Relaxed structures: Pm-3m KMnF3(100) on F-43m GaAs(100)

1 cell of KMnF3(100) on 2 of GaAs(100), with [01-1] along [001]; the film is strained by −3.8% and −3.8% in the plane and +3.8% along its normal. The learned potential PET-MAD placed the film on the substrate, for up to three pairs of terminations. DFT then relaxed up to 6 Å on each side of the interface, with the rest of the substrate held and the rest of the film rigid, and the same atoms of each slab alone.

The interface (16 As, 30 F, 16 Ga, 10 K and 10 Mn atoms), relaxed in r2SCAN+rVV10:
82
Lattice="3.9949 3.9949 0 -3.9949 3.9949 0 0 0 56" pbc="T T F"
Ga -3.994 3.994 7.345
As -0.006 2.286 7.44
As -0.003 5.702 7.44
Ga 1.994 1.995 8.948
Ga 1.993 5.991 8.947
As -2 3.992 10.395
As 1.999 3.991 10.394
Ga 0 0 11.803
Ga 0 3.995 11.803
As 0 1.998 13.215
As 0 5.992 13.215
Ga -1.998 1.998 14.628
Ga 1.998 1.998 14.628
As -1.998 3.995 16.04
As 1.997 3.995 16.04
Ga 0 0 17.453
Ga 0 3.995 17.453
As 0 1.998 18.865
As 0 5.992 18.865
Ga -1.998 1.998 20.277
Ga 1.998 1.998 20.277
As -1.998 3.995 21.69
As 1.997 3.995 21.69
Ga 0 0.008 23.096
Ga 0 4 23.075
As -0.001 2.021 24.484
As -0.001 5.985 24.48
Ga -2.001 2.007 25.891
Ga 1.999 2.007 25.891
As -2.287 4.011 27.352
As 2.285 4.011 27.352
Ga -0.001 3.965 27.799
F -0.002 3.696 29.766
Mn -2.098 3.979 30.119
Mn 2.095 3.979 30.119
F -1.786 5.963 30.248
F 1.782 5.963 30.248
F -0.002 0.145 30.648
F -1.776 3.981 32.229
F 1.772 3.981 32.229
K -0.002 2.054 32.289
K -0.002 6.025 32.273
F -0.002 0.314 34.265
Mn -1.989 3.99 34.366
Mn 1.985 3.99 34.366
F -1.662 5.987 34.377
F 1.658 5.988 34.377
F -0.002 3.637 34.499
K -0.002 1.969 36.511
F -2 3.967 36.511
F 1.995 3.967 36.511
K -0.002 5.964 36.511
Mn -2 3.967 38.665
F -0.002 3.967 38.665
Mn 1.995 3.967 38.665
F -2 5.964 38.665
F 1.995 5.964 38.665
F -0.002 7.962 38.665
K -0.002 1.969 40.819
F -2 3.967 40.819
F 1.995 3.967 40.819
K -0.002 5.964 40.819
Mn -2 3.967 42.974
F -0.002 3.967 42.974
Mn 1.995 3.967 42.974
F -2 5.964 42.974
F 1.995 5.964 42.974
F -0.002 7.962 42.974
K -0.004 1.968 44.967
F -2 3.966 44.999
F 1.995 3.965 45.001
K -0.004 5.962 44.969
Mn -2.003 3.966 47.045
F -0.006 3.965 47.003
Mn 1.991 3.966 47.046
F -2 5.963 47.003
F 1.991 5.964 47.002
F -0.006 7.957 47.003
K -0.005 1.967 48.897
K -0.002 5.964 48.899
F -2.005 3.964 49.049
F 1.991 3.966 49.053

The strained slab of Pm-3m KMnF3(100) alone (30 F, 10 K and 10 Mn atoms), relaxed in r2SCAN+rVV10:
50
Lattice="3.9949 3.9949 0 -3.9949 3.9949 0 0 0 32" pbc="T T F"
F 1.988 1.993 6.54
Mn -2.006 3.99 6.519
F -0.01 3.99 6.542
Mn 1.989 3.99 6.519
F 3.987 3.99 6.544
F 1.989 5.987 6.537
K -0.006 1.992 8.583
F -2.003 3.988 8.594
F 1.99 3.99 8.594
K -0.007 5.987 8.585
F -0.004 0.022 10.707
Mn -2.001 3.989 10.698
F -0.003 3.96 10.709
Mn 1.994 3.989 10.698
F -1.972 5.986 10.707
F 1.964 5.987 10.709
K 0.001 1.991 12.793
F -1.997 3.988 12.793
F 1.998 3.988 12.793
K 0.001 5.986 12.793
Mn -1.997 3.988 14.947
F 0.001 3.988 14.947
Mn 1.998 3.988 14.947
F -1.997 5.986 14.947
F 1.998 5.986 14.947
F 0.001 7.983 14.947
K 0.001 1.991 17.101
F -1.997 3.988 17.101
F 1.998 3.988 17.101
K 0.001 5.986 17.101
Mn -1.997 3.988 19.256
F 0.001 3.988 19.256
Mn 1.998 3.988 19.256
F -1.997 5.986 19.256
F 1.998 5.986 19.256
F 0.001 7.983 19.256
K -0.001 1.989 21.249
F -1.997 3.987 21.281
F 1.998 3.986 21.283
K -0.001 5.984 21.251
Mn -2 3.988 23.327
F -0.003 3.987 23.285
Mn 1.994 3.988 23.328
F -1.997 5.985 23.285
F 1.994 5.985 23.284
F -0.003 7.979 23.285
K -0.002 1.989 25.179
K 0.001 5.985 25.181
F -2.002 3.985 25.331
F 1.994 3.987 25.335

The interface (16 As, 30 F, 16 Ga, 10 K and 10 Mn atoms), relaxed in r2SCAN+rVV10:
82
Lattice="3.9949 3.9949 0 -3.9949 3.9949 0 0 0 56" pbc="T T F"
As -0.006 2.286 7.247
Ga -3.994 3.994 7.152
As -0.003 5.702 7.246
Ga 1.994 1.995 8.754
Ga 1.993 5.991 8.753
As -2 3.992 10.202
As 1.999 3.991 10.2
Ga 0 0 11.609
Ga 0 3.995 11.609
As 0 1.998 13.022
As 0 5.992 13.022
Ga -1.998 1.998 14.434
Ga 1.998 1.998 14.434
As -1.998 3.995 15.846
As 1.997 3.995 15.846
Ga 0 0 17.259
Ga 0 3.995 17.259
As 0 1.998 18.671
As 0 5.992 18.671
Ga -1.998 1.998 20.084
Ga 1.998 1.998 20.084
As -1.998 3.995 21.496
As 1.997 3.995 21.496
Ga 0 3.991 22.903
Ga 0 7.988 22.909
As 0 1.998 24.315
As 0 5.986 24.311
Ga -1.995 5.982 25.733
Ga 1.994 5.982 25.733
As -2.272 3.987 27.226
As 2.271 3.987 27.227
Ga -0.001 3.969 27.734
F -0.002 3.908 29.849
K -2.005 5.906 30.165
K 1.998 5.907 30.163
F 0 7.857 30.151
F 0.025 1.916 32.175
F -1.982 3.87 32.212
Mn -0.003 3.897 32.181
F 1.977 3.926 32.209
F -0.032 5.875 32.219
Mn -0.003 7.889 32.164
F -0.002 3.883 34.308
K -2 5.889 34.318
K 1.994 5.889 34.321
F -0.004 7.895 34.306
F -0.003 1.893 36.438
F -2.001 3.89 36.438
Mn -0.003 3.89 36.438
F 1.994 3.89 36.438
F -0.003 5.888 36.438
Mn -0.003 7.885 36.438
F -0.003 3.89 38.592
K -2.001 5.888 38.592
K 1.994 5.888 38.592
F -0.003 7.885 38.592
F -0.003 1.893 40.746
F -2.001 3.89 40.746
Mn -0.003 3.89 40.746
F 1.994 3.89 40.746
F -0.003 5.888 40.746
Mn -0.003 7.885 40.746
F -0.003 3.89 42.901
K -2.001 5.888 42.901
K 1.994 5.888 42.901
F -0.003 7.885 42.901
F -0.01 1.895 44.927
F -2.003 3.894 44.929
Mn -0.006 3.892 44.919
F 1.991 3.885 44.929
F -0.002 5.889 44.928
Mn -0.006 7.887 44.919
F -0.007 7.885 46.95
F -0.006 3.889 46.953
K -2.002 5.893 47.01
K 1.994 5.888 47.013
Mn -0.007 3.892 48.948
Mn -0.007 7.887 48.947
F -0.013 1.893 49.024
F -2.002 3.892 49.02
F 1.989 3.891 49.02
F -0.007 5.89 49.023

The strained slab of Pm-3m KMnF3(100) alone (30 F, 10 K and 10 Mn atoms), relaxed in r2SCAN+rVV10:
50
Lattice="3.9949 3.9949 0 -3.9949 3.9949 0 0 0 32" pbc="T T F"
F -0.013 3.878 6.407
F -0.013 7.873 6.407
K -2.01 5.876 6.61
K 1.985 5.876 6.61
Mn -0.012 3.879 8.512
Mn -0.012 7.874 8.512
F -0.012 1.881 8.589
F -2.009 3.878 8.589
F 1.986 3.878 8.589
F -0.012 5.876 8.589
F -0.009 3.88 10.644
F -0.009 7.875 10.644
K -2.006 5.878 10.684
K 1.989 5.878 10.684
F -0.005 1.885 12.751
F -2.003 3.882 12.751
Mn -0.005 3.882 12.751
F 1.992 3.882 12.751
F -0.005 5.879 12.751
Mn -0.005 7.877 12.751
F -0.005 3.882 14.905
K -2.003 5.879 14.905
K 1.992 5.879 14.905
F -0.005 7.877 14.905
F -0.005 1.885 17.059
F -2.003 3.882 17.059
Mn -0.005 3.882 17.059
F 1.992 3.882 17.059
F -0.005 5.879 17.059
Mn -0.005 7.877 17.059
F -0.005 3.882 19.213
K -2.003 5.879 19.213
K 1.992 5.879 19.213
F -0.005 7.877 19.213
F -0.012 1.886 21.24
F -2.005 3.885 21.242
Mn -0.008 3.884 21.232
F 1.989 3.877 21.242
F -0.004 5.881 21.241
Mn -0.008 7.878 21.232
F -0.008 3.88 23.265
K -2.005 5.885 23.323
K 1.992 5.88 23.326
F -0.009 7.877 23.263
F -0.015 1.885 25.337
F -2.004 3.884 25.333
Mn -0.01 3.884 25.261
F 1.987 3.883 25.333
F -0.009 5.882 25.336
Mn -0.009 7.879 25.26

The interface (16 As, 30 F, 16 Ga, 10 K and 10 Mn atoms), relaxed in r2SCAN+rVV10:
82
Lattice="3.9949 3.9949 0 -3.9949 3.9949 0 0 0 57.6" pbc="T T F"
As 0.002 5.972 6.71
Ga -1.498 5.989 8.495
Ga 1.494 5.989 8.502
As -1.999 3.994 9.821
As 1.998 3.991 9.823
Ga 0 0.022 11.254
Ga -0.001 3.974 11.253
As 0 1.998 12.669
As 0 5.992 12.669
Ga -1.998 1.998 14.082
Ga 1.998 1.998 14.082
As -1.998 3.995 15.494
As 1.997 3.995 15.494
Ga 0 0 16.906
Ga 0 3.995 16.906
As 0 1.998 18.319
As 0 5.992 18.319
Ga -1.998 1.998 19.731
Ga 1.998 1.998 19.731
As -1.998 3.995 21.144
As 1.997 3.995 21.144
Ga 0 0 22.556
Ga 0 3.995 22.556
As 0.014 5.992 23.949
As -0.034 1.997 23.985
Ga -1.988 5.99 25.323
Ga 1.958 5.991 25.429
As 2.04 3.937 26.803
As -1.953 4.049 26.805
Ga 0.047 0.446 28.131
Ga 0.048 3.539 28.133
As -0.675 1.991 29.743
Mn 0.555 1.943 32.081
F -1.419 5.912 32.059
F -3.433 3.944 32.235
Mn 0.577 5.936 32.186
F 0.601 3.932 32.262
F -1.441 1.951 32.589
F 0.706 1.932 34.238
K 2.562 3.924 34.232
K -1.433 3.958 34.233
F 0.419 5.942 34.29
Mn 0.566 1.936 36.342
F -1.437 1.978 36.335
F -3.479 3.935 36.411
F 0.6 3.933 36.401
Mn 0.555 5.932 36.378
F -1.44 5.888 36.496
F 0.558 1.934 38.512
K -1.439 3.931 38.512
K 2.556 3.931 38.512
F 0.558 5.929 38.512
F -1.439 1.934 40.666
Mn 0.558 1.934 40.666
F -3.437 3.931 40.666
F 0.558 3.931 40.666
F -1.439 5.929 40.666
Mn 0.558 5.929 40.666
F 0.558 1.934 42.82
K -1.439 3.931 42.82
K 2.556 3.931 42.82
F 0.558 5.929 42.82
F -1.439 1.934 44.975
Mn 0.558 1.934 44.975
F -3.437 3.931 44.975
F 0.558 3.931 44.975
F -1.439 5.929 44.975
Mn 0.558 5.929 44.975
F 0.558 1.932 47.002
K -1.441 3.929 46.97
K 2.554 3.93 46.968
F 0.558 5.928 47
F -1.443 1.932 49.004
Mn 0.554 1.933 49.047
F -3.437 3.931 49.004
F 0.554 3.931 49.003
F -1.443 5.924 49.004
Mn 0.555 5.928 49.046
K -1.439 3.931 50.901
K 2.553 3.929 50.898
F 0.553 5.926 51.05
F 0.554 1.933 51.054
